Relaxed point defects in GaAlN2 (P3m1)

Each is one defect in a periodic cell, named by the atoms that it adds and removes. Nearby atoms may have rearranged, and its site needn't be the most stable one. Unless it was free, the lattice is the bulk crystal's, which may come from another functional.

Ga in place of one N atom (Al16Ga17N31, charge +3, atomic moments summing to 0.7 μB), loosely relaxed in r2SCAN:
64
Lattice="1.5717 8.1668 -5.0931 1.5717 8.1668 5.0931 7.8585 -2.7223 -5.0931" pbc="T T T"
Al 9.511 7.348 -8.737
N 9.427 5.546 -8.143
Al 7.836 4.542 -7.616
Al 6.288 7.246 -7.629
Ga 9.359 7.055 -6.378
N 6.277 1.831 -5.754
N 4.71 4.539 -5.748
N 7.809 4.478 -5.722
N 6.253 7.241 -5.731
N 3.163 7.254 -5.73
N 7.885 9.923 -5.728
N 7.873 -0.892 -5.582
Ga 7.844 2.667 -5.056
Ga 4.735 2.754 -5.068
Ga 6.26 5.425 -5.06
Ga 3.179 5.451 -5.062
Ga 4.694 8.179 -5.057
Ga 6.314 10.899 -5.074
Ga 9.434 10.857 -5.062
Ga 9.341 5.176 -4.862
Ga 7.658 8.212 -4.922
N 3.229 10.942 -3.251
N 6.326 -0.023 -3.121
N 4.739 2.72 -3.116
N 7.865 2.71 -3.104
N 6.283 5.441 -3.108
N 3.149 5.476 -3.11
N 4.71 8.182 -3.107
N 6.306 10.895 -3.126
N 9.44 10.909 -3.118
N 7.862 13.615 -3.095
N 9.42 5.428 -2.984
N 7.854 8.161 -3.025
Al 3.186 1.798 -2.569
Al 1.578 4.584 -2.565
Al 4.738 9.997 -2.559
Al 6.304 1.804 -2.533
Al 4.712 4.537 -2.542
Al 7.802 4.506 -2.498
Al 6.241 7.232 -2.521
Al 3.152 7.283 -2.526
Al 9.44 7.265 -2.484
Al 7.867 10.024 -2.537
Al 6.289 12.707 -2.54
N 3.216 1.787 -0.697
N 4.713 4.535 -0.653
N 1.585 4.605 -0.693
N 4.748 9.988 -0.659
N 3.167 12.74 -0.658
N 7.806 4.506 -0.622
N 6.219 7.228 -0.646
N 3.095 7.312 -0.625
Ga 1.774 2.832 -0.142
Ga 7.703 8.222 -0.097
Ga 3.166 5.453 0.023
Ga 4.685 8.187 0.033
Ga 3.285 10.981 0.041
Ga 6.258 5.433 0.053
N 3.156 5.461 1.972
N 4.731 8.163 1.977
N 3.142 10.89 1.995
Al 1.593 4.551 2.538
Al 3.19 7.243 2.578
Ga 1.551 8.035 4.997

Ga in place of one N atom (Al16Ga17N31, charge +1, atomic moments summing to 0.7 μB), loosely relaxed in r2SCAN:
64
Lattice="1.5717 8.1668 -5.0931 1.5717 8.1668 5.0931 7.8585 -2.7223 -5.0931" pbc="T T T"
Al 9.47 7.284 -8.482
N 9.411 5.395 -8.32
Al 7.855 4.535 -7.642
Ga 9.521 7.302 -6.119
N 6.309 1.823 -5.769
N 4.708 4.532 -5.759
N 3.161 7.273 -5.767
N 7.792 4.46 -5.745
N 6.186 7.239 -5.746
N 7.9 9.85 -5.725
N 7.864 -0.905 -5.575
Ga 4.788 2.749 -5.066
Ga 7.858 2.669 -5.063
Ga 6.257 5.426 -5.096
Ga 3.202 5.492 -5.066
Ga 4.67 8.19 -5.062
Ga 9.444 10.834 -5.076
Ga 6.322 10.872 -5.083
Ga 9.254 5.318 -4.89
Ga 7.666 8.072 -4.897
N 3.253 10.951 -3.291
N 6.233 0.009 -3.23
N 4.751 2.726 -3.105
N 7.865 2.691 -3.104
N 6.282 5.44 -3.13
N 3.166 5.473 -3.106
N 4.693 8.186 -3.104
N 6.314 10.894 -3.136
N 9.436 10.881 -3.13
N 7.861 13.612 -3.103
N 9.405 5.419 -2.976
N 7.826 8.156 -2.979
Al 4.712 -0.91 -2.55
Al 3.194 1.8 -2.552
Al 1.586 4.586 -2.552
Al 4.732 10.008 -2.556
Al 3.177 12.704 -2.556
Al 6.291 12.705 -2.551
Al 6.304 1.765 -2.542
Al 4.718 4.538 -2.539
Al 7.802 4.493 -2.513
Al 6.223 7.23 -2.516
Al 3.11 7.298 -2.542
Al 9.439 7.263 -2.473
Al 7.866 10.009 -2.54
N 3.212 1.794 -0.691
N 4.706 4.53 -0.652
N 7.782 4.482 -0.652
N 1.59 4.605 -0.691
N 6.203 7.217 -0.654
N 4.833 10.001 -0.656
N 3.219 12.79 -0.656
N 3.051 7.36 -0.632
Ga 1.718 2.805 -0.127
Ga 9.395 5.313 -0.097
Ga 7.726 8.202 -0.099
Ga 6.26 5.428 0.044
Ga 3.148 5.481 0.01
Ga 4.677 8.204 0.016
Ga 3.371 11.016 0.086
N 3.163 5.464 1.958
N 4.711 8.173 1.962
N 3.175 10.906 2.054
Al 3.172 7.25 2.555

Ga in place of one N atom (Al16Ga17N31, charge -1, atomic moments summing to 0.8 μB), loosely relaxed in r2SCAN:
64
Lattice="1.5717 8.1668 -5.0931 1.5717 8.1668 5.0931 7.8585 -2.7223 -5.0931" pbc="T T T"
N 9.415 5.381 -8.364
Al 9.435 7.258 -8.026
Al 7.87 4.534 -7.658
N 7.85 -0.914 -5.808
N 6.314 1.811 -5.768
N 7.796 4.427 -5.766
N 3.157 7.284 -5.771
N 6.165 7.259 -5.764
Ga 9.474 7.283 -5.818
N 4.731 4.544 -5.742
N 7.831 9.983 -5.745
Ga 4.794 2.738 -5.073
Ga 7.855 2.658 -5.062
Ga 3.199 5.503 -5.074
Ga 6.305 5.453 -5.105
Ga 4.66 8.193 -5.062
Ga 9.444 10.841 -5.093
Ga 6.286 10.909 -5.074
Ga 9.345 5.237 -4.96
Ga 7.641 8.196 -4.955
N 6.228 0.015 -3.269
N 3.206 10.924 -3.282
N 4.754 2.729 -3.115
N 7.862 2.686 -3.103
N 6.29 5.445 -3.134
N 3.17 5.473 -3.116
N 4.687 8.186 -3.103
N 6.298 10.91 -3.123
N 9.438 10.875 -3.135
N 7.862 13.612 -3.108
N 7.774 8.196 -3.01
Al 9.439 7.264 -2.679
Al 4.721 -0.898 -2.563
Al 4.721 4.539 -2.55
Al 3.197 1.811 -2.529
Al 6.297 1.766 -2.546
Al 7.82 4.494 -2.519
Al 1.597 4.584 -2.53
Al 6.232 7.245 -2.518
Al 3.108 7.291 -2.546
Al 4.707 10.01 -2.548
Al 7.858 10.011 -2.536
Al 3.166 12.682 -2.549
Al 6.296 12.708 -2.53
N 3.188 1.804 -0.663
N 4.712 4.533 -0.666
N 7.795 4.499 -0.658
N 1.586 4.578 -0.664
N 3.132 7.233 -0.652
N 6.223 7.221 -0.658
N 4.847 10.005 -0.663
N 3.231 12.807 -0.664
Ga 1.601 2.738 -0.127
Ga 9.399 5.401 -0.118
Ga 7.807 8.158 -0.116
Ga 3.161 5.431 0.018
Ga 6.267 5.432 0.027
Ga 4.681 8.2 0
Ga 3.359 11.015 0.123
N 3.169 5.442 1.969
N 4.708 8.179 1.958
N 1.556 8.078 2.079
N 3.24 10.943 2.103
Al 3.169 7.243 2.555

Ga in place of one N atom (Al16Ga17N31, charge -3, atomic moments summing to 0.6 μB), loosely relaxed in r2SCAN:
64
Lattice="1.5717 8.1668 -5.0931 1.5717 8.1668 5.0931 7.8585 -2.7223 -5.0931" pbc="T T T"
N 9.415 5.429 -8.317
Al 9.452 7.291 -7.805
Al 7.868 4.557 -7.649
Al 6.292 7.244 -7.635
Ga 9.846 8.63 -5.974
N 7.823 -0.902 -5.756
N 6.331 1.84 -5.772
N 4.705 4.544 -5.751
N 7.851 4.555 -5.786
N 3.165 7.299 -5.762
N 6.228 7.264 -5.752
N 7.751 10.085 -5.725
Ga 9.44 5.754 -5.203
Ga 4.779 2.728 -5.071
Ga 7.868 2.771 -5.13
Ga 6.3 5.456 -5.109
Ga 4.706 8.173 -5.066
Ga 9.365 10.979 -5.086
Ga 7.866 8.053 -4.983
N 3.244 10.924 -3.308
N 6.215 -0.031 -3.238
N 7.814 2.756 -3.205
N 3.136 5.433 -3.168
N 4.754 2.702 -3.112
N 6.252 5.453 -3.141
N 4.687 8.17 -3.121
N 6.289 10.924 -3.105
N 9.431 10.897 -3.132
N 7.844 13.597 -3.117
N 9.385 5.403 -3.027
N 7.773 8.185 -2.978
Al 1.575 4.531 -2.573
Al 4.703 4.521 -2.567
Al 7.825 4.531 -2.557
Al 9.396 7.237 -2.564
Al 3.111 7.264 -2.58
Al 6.35 1.743 -2.512
Al 3.231 1.767 -2.469
Al 6.229 7.253 -2.519
Al 4.708 10.002 -2.543
Al 7.843 10 -2.546
Al 6.267 12.717 -2.541
N 3.104 13.109 -0.874
N 1.559 4.575 -0.692
N 4.673 4.562 -0.686
N 7.765 4.6 -0.672
N 3.124 7.212 -0.729
N 6.234 7.224 -0.658
N 4.939 9.906 -0.693
N 3.188 1.792 -0.626
Ga 1.583 2.729 -0.138
Ga 9.401 5.431 -0.086
Ga 7.805 8.178 -0.071
Ga 4.669 2.778 0.044
Ga 3.114 5.472 -0.034
Ga 6.228 5.455 0.018
Ga 4.669 8.116 0.001
Ga 4.689 13.626 -0.036
Ga 3.288 10.191 0.388
N 3.17 5.467 1.911
N 4.725 8.134 1.994
N 3.229 10.854 2.254
Al 1.552 4.595 2.414
Al 3.115 7.266 2.539

Al in place of one N atom (Al17Ga16N31, charge +2), loosely relaxed in r2SCAN:
64
Lattice="1.5717 8.1668 -5.0931 1.5717 8.1668 5.0931 7.8585 -2.7223 -5.0931" pbc="T T T"
Al 9.566 7.364 -8.81
N 9.425 5.599 -8.096
Al 7.833 4.536 -7.596
Al 6.28 7.242 -7.603
Al 9.303 7.076 -6.509
N 6.294 1.81 -5.741
N 7.774 4.44 -5.712
N 4.705 4.534 -5.747
N 6.19 7.235 -5.718
N 3.152 7.271 -5.726
N 7.9 9.862 -5.699
N 7.88 -0.892 -5.595
Ga 4.747 2.752 -5.06
Ga 6.246 5.42 -5.062
Ga 3.182 5.456 -5.057
Ga 9.447 10.826 -5.063
Ga 6.339 10.871 -5.075
Ga 7.852 2.661 -5.048
Ga 4.681 8.19 -5.048
Ga 9.245 5.324 -4.87
Ga 7.715 8.066 -4.914
N 3.267 10.963 -3.296
N 6.387 -0.066 -3.051
N 4.763 2.714 -3.102
N 7.869 2.698 -3.091
N 6.282 5.44 -3.099
N 3.157 5.493 -3.099
N 4.704 8.189 -3.093
N 6.321 10.896 -3.125
N 9.444 10.909 -3.117
N 7.863 13.615 -3.084
N 9.41 5.427 -2.962
N 7.844 8.154 -2.993
Al 3.18 1.809 -2.596
Al 1.585 4.57 -2.592
Al 6.32 1.784 -2.501
Al 4.713 4.537 -2.53
Al 7.803 4.5 -2.492
Al 6.236 7.233 -2.51
Al 3.142 7.303 -2.499
Al 9.451 7.272 -2.495
Al 4.753 10.004 -2.545
Al 7.873 10.011 -2.532
Al 3.18 12.726 -2.544
Al 6.288 12.705 -2.536
N 3.234 1.784 -0.717
N 1.591 4.625 -0.714
N 4.806 9.999 -0.657
N 3.201 12.774 -0.657
N 4.701 4.531 -0.641
N 7.789 4.494 -0.611
N 6.205 7.219 -0.628
N 3.05 7.363 -0.601
Ga 1.828 2.865 -0.171
Ga 9.393 5.305 -0.107
Ga 7.698 8.207 -0.101
Ga 3.179 10.912 -0.104
Ga 3.152 5.497 0.02
Ga 4.667 8.215 0.03
Ga 6.246 5.424 0.069
N 3.165 5.472 1.97
N 4.736 8.166 1.976
N 3.146 10.889 1.968
Al 3.181 7.254 2.574

Al in place of one N atom (Al17Ga16N31, charge +4), loosely relaxed in r2SCAN:
64
Lattice="1.5717 8.1668 -5.0931 1.5717 8.1668 5.0931 7.8585 -2.7223 -5.0931" pbc="T T T"
Al 9.437 7.128 -8.613
Al 7.866 4.552 -7.623
Al 6.33 7.263 -7.591
Al 9.428 8.768 -6.704
N 4.697 4.535 -5.78
N 3.184 7.191 -5.788
N 7.968 9.863 -5.823
N 6.273 1.874 -5.718
N 7.871 4.586 -5.727
N 6.308 7.252 -5.707
N 7.868 -0.93 -5.516
Ga 7.868 2.756 -5.087
Ga 6.253 5.431 -5.073
Ga 4.713 8.145 -5.051
Ga 6.31 10.876 -5.079
Ga 9.408 10.939 -5.011
Ga 7.798 8.078 -4.895
N 1.57 8.076 -3.212
N 7.863 2.704 -3.103
N 4.635 2.775 -3.146
N 3.113 5.443 -3.139
N 6.267 5.449 -3.12
N 4.694 8.182 -3.105
N 6.273 10.885 -3.126
N 9.409 10.892 -3.093
N 7.899 13.637 -3.108
N 6.405 0.052 -3.029
N 7.857 8.159 -2.991
N 3.045 10.942 -3.038
Al 6.168 1.954 -2.671
Al 7.827 4.549 -2.557
Al 4.69 4.57 -2.552
Al 3.132 7.265 -2.559
Al 6.331 12.719 -2.569
Al 3.151 1.807 -2.506
Al 1.559 4.569 -2.524
Al 6.239 7.247 -2.513
Al 4.688 9.981 -2.517
Al 7.839 10.01 -2.513
Al 9.42 7.246 -2.42
N 4.744 4.519 -0.664
N 7.815 4.508 -0.687
N 3.135 7.314 -0.661
N 3.016 12.591 -0.731
N 3.172 1.796 -0.623
N 1.584 4.588 -0.638
N 6.275 7.258 -0.627
N 4.677 9.979 -0.63
Ga 1.679 2.807 -0.058
Ga 7.769 8.25 -0.061
Ga 3.152 16.128 -0.1
Ga 3.191 5.479 -0.034
Ga 6.29 5.45 0.034
Ga 4.721 8.167 0.036
Ga 6.24 10.926 -0.011
Ga 4.716 13.564 0.001
Ga 1.576 8.142 0.072
Ga 3.178 10.793 0.191
N 3.231 5.496 1.916
N 1.586 8.183 2.031
N 4.779 8.19 1.992
N 3.119 10.881 2.096
Al 1.703 4.682 2.424
Al 3.217 7.28 2.526

Al in place of one N atom (Al17Ga16N31, charge +6), loosely relaxed in r2SCAN:
64
Lattice="1.5717 8.1668 -5.0931 1.5717 8.1668 5.0931 7.8585 -2.7223 -5.0931" pbc="T T T"
Al 9.435 7.129 -8.583
Al 7.87 4.548 -7.615
Al 6.332 7.259 -7.604
Al 9.434 9.027 -6.904
N 4.708 4.544 -5.78
N 3.161 7.207 -5.79
N 7.988 9.842 -5.845
N 6.273 1.837 -5.706
N 7.855 4.533 -5.711
N 6.282 7.239 -5.723
N 7.862 -0.94 -5.531
Ga 7.849 2.691 -5.072
Ga 6.271 5.428 -5.051
Ga 3.2 5.453 -5.073
Ga 4.667 8.144 -5.052
Ga 9.407 10.933 -4.97
Ga 7.515 8.276 -4.85
N 4.569 2.799 -3.181
N 1.571 8.082 -3.193
N 3.102 5.448 -3.138
N 6.277 5.424 -3.112
N 4.699 8.175 -3.112
N 6.279 10.885 -3.125
N 9.408 10.887 -3.071
N 7.919 13.64 -3.104
N 6.409 0.066 -3.02
N 7.859 2.608 -3.046
N 7.843 8.157 -3.018
N 3.045 10.956 -3.039
Al 6.058 1.955 -2.719
Al 4.682 4.578 -2.561
Al 3.133 7.271 -2.561
Al 6.368 12.724 -2.566
Al 3.13 1.798 -2.495
Al 7.808 4.506 -2.519
Al 1.553 4.583 -2.499
Al 6.225 7.218 -2.498
Al 9.405 7.23 -2.46
Al 4.69 9.974 -2.535
Al 7.842 10.014 -2.499
N 2.999 12.574 -0.75
N 4.767 4.514 -0.682
N 7.817 4.482 -0.664
N 3.154 7.299 -0.667
N 4.692 9.971 -0.654
N 3.171 1.797 -0.617
N 1.598 4.583 -0.611
N 6.263 7.247 -0.621
Ga 1.661 2.79 -0.071
Ga 3.238 5.457 -0.054
Ga 7.763 8.212 -0.071
Ga 3.135 16.131 -0.082
Ga 4.697 2.759 0.03
Ga 6.3 5.444 0.044
Ga 4.72 8.171 0.049
Ga 6.272 10.93 -0.046
Ga 1.579 7.842 0.156
Ga 3.459 11.004 0.24
N 3.295 5.524 1.895
N 1.575 8.147 2.027
N 4.786 8.199 1.993
N 3.101 10.886 2.07
Al 1.809 4.683 2.374
Al 3.242 7.289 2.537

Al in place of one N atom (Al17Ga16N31, charge -2), loosely relaxed in r2SCAN:
64
Lattice="1.5717 8.1668 -5.0931 1.5717 8.1668 5.0931 7.8585 -2.7223 -5.0931" pbc="T T T"
N 9.415 5.371 -8.386
Al 9.426 7.256 -8.048
Al 7.877 4.534 -7.651
N 7.842 -0.919 -5.831
N 6.318 1.821 -5.765
N 7.808 4.414 -5.764
N 3.166 7.282 -5.764
N 6.157 7.275 -5.763
Al 9.455 7.272 -5.79
N 7.786 10.067 -5.752
N 4.749 4.555 -5.73
Ga 4.801 2.745 -5.069
Ga 7.859 2.662 -5.055
Ga 3.207 5.505 -5.069
Ga 6.343 5.476 -5.104
Ga 4.665 8.195 -5.054
Ga 9.431 10.832 -5.098
Ga 7.681 8.257 -4.979
N 6.216 0.021 -3.294
N 3.206 10.924 -3.296
N 4.748 2.73 -3.118
N 7.859 2.677 -3.099
N 6.292 5.445 -3.13
N 3.168 5.469 -3.118
N 4.678 8.188 -3.098
N 6.288 10.919 -3.112
N 9.435 10.872 -3.136
N 7.865 13.613 -3.103
N 7.748 8.214 -2.986
Al 9.422 7.253 -2.741
Al 4.723 -0.893 -2.557
Al 3.195 1.809 -2.529
Al 6.291 1.765 -2.535
Al 4.721 4.539 -2.547
Al 7.822 4.487 -2.519
Al 1.594 4.583 -2.529
Al 6.227 7.25 -2.519
Al 3.104 7.287 -2.533
Al 4.699 10.01 -2.54
Al 7.851 10.015 -2.53
Al 3.161 12.674 -2.54
Al 6.302 12.711 -2.515
N 3.18 1.804 -0.663
N 4.711 4.533 -0.668
N 7.788 4.498 -0.658
N 1.582 4.572 -0.663
N 3.183 7.153 -0.658
N 6.219 7.215 -0.659
N 4.867 10.003 -0.661
N 3.239 12.822 -0.661
Ga 1.586 2.729 -0.147
Ga 9.397 5.396 -0.142
Ga 7.801 8.16 -0.143
Ga 4.69 2.762 0.029
Ga 3.167 5.401 0.029
Ga 6.264 5.43 0.028
Ga 4.669 8.194 -0.004
Ga 1.562 7.966 0.115
Ga 3.346 11.005 0.126
N 3.171 5.429 1.98
N 4.705 8.177 1.958
N 1.559 8.045 2.108
N 3.243 10.946 2.118
Al 3.17 7.234 2.564

Al in place of one N atom (Al17Ga16N31, charge -4, atomic moments summing to 1 μB), loosely relaxed in r2SCAN:
64
Lattice="1.5717 8.1668 -5.0931 1.5717 8.1668 5.0931 7.8585 -2.7223 -5.0931" pbc="T T T"
N 9.424 5.464 -8.267
Al 7.875 4.582 -7.617
Al 6.299 7.249 -7.638
Al 9.443 7.373 -7.609
N 8.011 10.391 -5.899
N 7.888 -0.86 -5.779
N 6.309 1.821 -5.788
N 4.679 4.51 -5.766
N 7.826 4.482 -5.789
N 6.171 7.173 -5.772
Al 9.424 9.057 -5.832
N 3.165 7.288 -5.732
Ga 7.88 2.715 -5.168
Ga 6.285 5.393 -5.096
Ga 9.421 5.638 -5.105
Ga 4.733 8.151 -5.072
Ga 6.377 10.875 -5.111
Ga 9.458 11.294 -5.018
Ga 7.953 7.564 -4.941
N 6.206 -0.012 -3.262
N 7.867 2.791 -3.264
N 3.247 10.892 -3.268
N 4.74 2.698 -3.151
N 3.144 5.432 -3.16
N 6.327 10.878 -3.154
N 6.24 5.425 -3.121
N 4.688 8.152 -3.124
N 9.448 10.917 -3.118
N 7.845 13.588 -3.124
N 7.782 8.116 -2.911
Al 6.374 1.805 -2.63
Al 1.592 4.503 -2.591
Al 4.696 4.502 -2.553
Al 7.849 4.547 -2.57
Al 9.442 7.213 -2.591
Al 3.106 7.261 -2.558
Al 7.867 9.946 -2.573
Al 4.728 9.981 -2.574
Al 6.279 12.676 -2.554
Al 3.205 1.766 -2.526
Al 6.22 7.233 -2.496
N 3.038 13.079 -0.779
N 3.254 1.777 -0.656
N 1.583 4.536 -0.711
N 4.676 4.533 -0.669
N 7.821 4.814 -0.695
N 3.1 7.164 -0.705
N 4.853 9.951 -0.725
N 6.166 7.267 -0.638
Ga 1.638 2.717 -0.097
Ga 7.813 8.15 -0.1
Ga 0.038 0.086 -0.026
Ga 3.116 5.427 -0.001
Ga 6.198 5.499 0.016
Ga 4.589 8.176 0.019
Ga 6.31 10.866 -0.012
Ga 4.68 13.611 -0.026
Ga 3.062 10.279 0.135
N 3.155 5.411 1.956
N 4.716 8.125 1.997
N 1.587 8.075 2.088
N 3.233 10.85 2.159
Al 1.508 4.532 2.479
Al 3.142 7.222 2.572

Al in place of one N atom (Al17Ga16N31, charge +3, atomic moments summing to 0.7 μB), loosely relaxed in r2SCAN:
64
Lattice="1.5717 8.1668 -5.0931 1.5717 8.1668 5.0931 7.8585 -2.7223 -5.0931" pbc="T T T"
Al 9.449 7.144 -8.595
Al 7.86 4.54 -7.616
Al 6.325 7.261 -7.586
Al 9.473 8.809 -6.678
N 4.687 4.529 -5.783
N 3.196 7.221 -5.775
N 7.987 9.822 -5.811
N 6.267 1.849 -5.727
N 7.828 4.519 -5.732
N 6.282 7.241 -5.711
N 7.874 -0.924 -5.509
Ga 7.855 2.727 -5.088
Ga 3.155 5.426 -5.09
Ga 6.247 5.417 -5.083
Ga 6.334 10.852 -5.087
Ga 9.322 5.511 -5.006
Ga 4.727 8.155 -5.047
Ga 9.412 10.939 -5.015
Ga 7.903 7.868 -4.901
N 1.56 8.085 -3.208
N 7.858 2.689 -3.098
N 4.646 2.774 -3.143
N 6.266 5.445 -3.121
N 3.118 5.455 -3.128
N 4.69 8.188 -3.096
N 6.285 10.882 -3.133
N 9.412 10.885 -3.1
N 3.075 10.966 -3.066
N 7.897 13.635 -3.106
N 6.398 0.045 -3.039
N 7.857 8.144 -2.979
Al 6.166 1.93 -2.654
Al 6.333 12.714 -2.572
Al 3.147 1.812 -2.522
Al 7.823 4.541 -2.542
Al 1.561 4.562 -2.534
Al 4.691 4.571 -2.548
Al 6.24 7.248 -2.514
Al 3.119 7.282 -2.539
Al 4.698 9.991 -2.516
Al 7.844 9.987 -2.528
Al 9.424 7.235 -2.424
N 4.732 4.516 -0.661
N 7.798 4.516 -0.671
N 3.077 12.709 -0.75
N 3.183 1.799 -0.637
N 1.584 4.586 -0.649
N 6.247 7.254 -0.625
N 3.076 7.356 -0.642
N 4.694 9.989 -0.633
Ga 1.695 2.81 -0.057
Ga 7.758 8.23 -0.063
Ga 3.148 16.141 -0.105
Ga 3.176 5.509 -0.045
Ga 6.272 5.45 0.04
Ga 4.687 8.179 0.033
Ga 6.25 10.922 -0.012
Ga 3.168 10.835 0.13
N 3.25 5.509 1.904
N 4.778 8.194 1.988
N 1.583 8.15 2.091
N 3.12 10.879 2.067
Al 1.72 4.71 2.419
Al 3.217 7.286 2.535

Al in place of one N atom (Al17Ga16N31, charge +1, atomic moments summing to 0.6 μB), loosely relaxed in r2SCAN:
64
Lattice="1.5717 8.1668 -5.0931 1.5717 8.1668 5.0931 7.8585 -2.7223 -5.0931" pbc="T T T"
Al 9.424 7.431 -8.699
N 9.425 5.615 -8.053
Al 7.835 4.547 -7.579
Al 9.552 6.911 -6.341
N 6.308 1.835 -5.804
N 7.787 4.431 -5.699
N 4.713 4.551 -5.746
N 6.191 7.244 -5.747
N 3.153 7.272 -5.698
N 7.875 9.926 -5.729
N 7.851 -0.878 -5.563
Ga 7.853 2.652 -5.056
Ga 4.783 2.764 -5.07
Ga 6.272 5.439 -5.075
Ga 3.179 5.456 -5.053
Ga 7.812 8.054 -5.075
Ga 4.701 8.189 -5.051
Ga 9.442 10.83 -5.071
Ga 6.327 10.874 -5.085
Ga 9.286 5.277 -4.808
N 6.208 0.048 -3.255
N 3.218 10.948 -3.259
N 4.738 2.745 -3.112
N 7.86 2.696 -3.092
N 6.284 5.438 -3.11
N 3.15 5.489 -3.099
N 4.702 8.193 -3.1
N 7.859 8.158 -3.071
N 6.305 10.905 -3.137
N 9.452 10.92 -3.124
N 7.863 13.623 -3.092
N 9.407 5.403 -2.9
Al 3.175 1.812 -2.582
Al 1.581 4.572 -2.568
Al 6.256 7.245 -2.562
Al 7.872 10.008 -2.583
Al 4.702 -0.899 -2.541
Al 6.284 1.799 -2.526
Al 4.71 4.549 -2.53
Al 7.798 4.495 -2.474
Al 3.153 7.288 -2.497
Al 9.436 7.27 -2.501
Al 4.744 10.006 -2.537
Al 3.163 12.713 -2.526
Al 6.291 12.708 -2.534
N 3.212 1.789 -0.706
N 1.594 4.596 -0.693
N 6.196 7.206 -0.688
N 4.711 4.526 -0.644
N 7.806 4.504 -0.594
N 3.091 7.283 -0.604
N 4.866 9.989 -0.649
N 3.201 12.755 -0.641
Ga 1.764 2.818 -0.138
Ga 9.404 5.347 -0.081
Ga 7.65 8.244 -0.14
Ga 3.162 5.456 0.031
Ga 4.673 8.195 0.02
Ga 3.245 10.897 -0.029
Ga 6.253 5.433 0.054
N 3.155 5.459 1.987
N 4.701 8.168 1.974
N 3.15 10.898 2.011
Al 3.175 7.244 2.603

Al in place of one N atom (Al17Ga16N31, charge +5, atomic moments summing to 0.5 μB), loosely relaxed in r2SCAN:
64
Lattice="1.5717 8.1668 -5.0931 1.5717 8.1668 5.0931 7.8585 -2.7223 -5.0931" pbc="T T T"
Al 9.437 7.129 -8.585
Al 7.867 4.55 -7.62
Al 6.332 7.261 -7.6
Al 9.431 8.883 -6.774
N 4.704 4.542 -5.779
N 3.175 7.202 -5.787
N 7.971 9.866 -5.834
N 6.27 1.855 -5.713
N 7.862 4.555 -5.719
N 6.297 7.246 -5.716
N 7.865 -0.934 -5.522
Ga 7.856 2.718 -5.077
Ga 3.171 5.426 -5.083
Ga 6.263 5.43 -5.06
Ga 4.694 8.148 -5.052
Ga 6.289 10.904 -5.07
Ga 9.406 10.942 -4.989
Ga 7.666 8.182 -4.883
N 4.604 2.787 -3.163
N 1.571 8.077 -3.202
N 7.861 2.643 -3.067
N 3.109 5.446 -3.139
N 6.274 5.434 -3.115
N 4.698 8.179 -3.109
N 6.275 10.885 -3.126
N 9.408 10.89 -3.083
N 7.908 13.639 -3.107
N 6.405 0.062 -3.027
N 7.85 8.157 -3.009
N 3.047 10.952 -3.04
Al 6.113 1.954 -2.696
Al 4.685 4.574 -2.556
Al 3.135 7.267 -2.562
Al 6.35 12.72 -2.567
Al 3.14 1.803 -2.504
Al 7.816 4.522 -2.535
Al 1.557 4.575 -2.516
Al 6.233 7.232 -2.508
Al 4.689 9.979 -2.527
Al 7.839 10.012 -2.509
Al 9.412 7.237 -2.443
N 4.755 4.518 -0.673
N 7.818 4.498 -0.674
N 3.146 7.304 -0.666
N 3.014 12.597 -0.74
N 3.172 1.799 -0.623
N 1.59 4.586 -0.627
N 6.268 7.254 -0.626
N 4.684 9.977 -0.643
Ga 1.67 2.798 -0.066
Ga 7.765 8.231 -0.066
Ga 3.147 16.131 -0.089
Ga 6.294 5.449 0.038
Ga 3.216 5.467 -0.043
Ga 4.72 8.171 0.041
Ga 6.253 10.93 -0.026
Ga 1.577 7.971 0.119
Ga 3.305 10.903 0.202
N 3.262 5.509 1.906
N 1.579 8.16 2.027
N 4.782 8.194 1.991
N 3.109 10.883 2.079
Al 1.755 4.681 2.401
Al 3.231 7.284 2.533

Al in place of one N atom (Al17Ga16N31, charge -1, atomic moments summing to 0.7 μB), loosely relaxed in r2SCAN:
64
Lattice="1.5717 8.1668 -5.0931 1.5717 8.1668 5.0931 7.8585 -2.7223 -5.0931" pbc="T T T"
N 9.413 5.368 -8.381
Al 9.435 7.258 -8.124
Al 7.871 4.534 -7.659
Al 9.479 7.287 -5.853
N 7.85 -0.914 -5.782
N 6.315 1.819 -5.769
N 7.795 4.427 -5.766
N 3.164 7.281 -5.771
N 6.164 7.258 -5.764
N 4.73 4.544 -5.741
N 7.833 9.976 -5.742
Ga 4.794 2.741 -5.07
Ga 7.855 2.659 -5.058
Ga 3.201 5.503 -5.071
Ga 6.306 5.454 -5.106
Ga 4.662 8.193 -5.058
Ga 9.444 10.836 -5.092
Ga 6.291 10.908 -5.072
Ga 9.339 5.244 -4.942
Ga 7.643 8.186 -4.937
N 6.216 0.02 -3.286
N 3.22 10.932 -3.299
N 4.755 2.73 -3.114
N 7.863 2.684 -3.102
N 6.289 5.444 -3.135
N 3.171 5.474 -3.115
N 4.686 8.187 -3.102
N 6.3 10.911 -3.123
N 9.438 10.873 -3.136
N 7.862 13.612 -3.107
N 7.772 8.196 -2.991
Al 9.438 7.264 -2.663
Al 4.72 -0.897 -2.564
Al 3.203 1.808 -2.526
Al 6.298 1.762 -2.545
Al 4.721 4.539 -2.548
Al 7.815 4.491 -2.517
Al 1.597 4.59 -2.527
Al 6.226 7.241 -2.516
Al 3.105 7.293 -2.545
Al 4.708 10.012 -2.547
Al 7.858 10.015 -2.533
Al 3.169 12.681 -2.548
Al 6.297 12.708 -2.529
N 3.197 1.8 -0.663
N 4.71 4.532 -0.664
N 7.787 4.494 -0.66
N 1.587 4.589 -0.664
N 6.215 7.217 -0.659
N 4.849 10.006 -0.66
N 3.234 12.808 -0.661
N 3.128 7.237 -0.65
Ga 1.618 2.747 -0.143
Ga 9.398 5.384 -0.132
Ga 7.791 8.167 -0.131
Ga 3.164 5.436 0.02
Ga 6.265 5.431 0.03
Ga 4.678 8.203 0.002
Ga 3.354 11.011 0.147
N 3.171 5.443 1.969
N 4.707 8.179 1.958
N 1.555 8.078 2.098
N 3.242 10.944 2.128
Al 3.173 7.241 2.558
